Relaxed structures from a DFT study of the gas-phase ligand exchange WCl6 + BH3 → WHCl5 + BH2Cl

They can include metastable forms and fragments. Learned potentials proposed many of the starting structures.

An intermediate (1 B, 6 Cl, 3 H and 1 W atoms, singlet), relaxed in ωB97X-D3(BJ):
11
pbc="F F F"
W -0.922 -0.145 -0.137
Cl -0.282 0.278 -2.252
Cl -3.15 0.279 -0.324
Cl -1.042 2.187 0.298
Cl -1.702 -2.27 -0.636
Cl -0.796 -0.554 2.071
Cl 1.169 -1.58 -0.167
B 1.76 0.122 0.232
H 2.315 0.654 -0.68
H 2.073 0.254 1.375
H 0.578 0.774 0.22
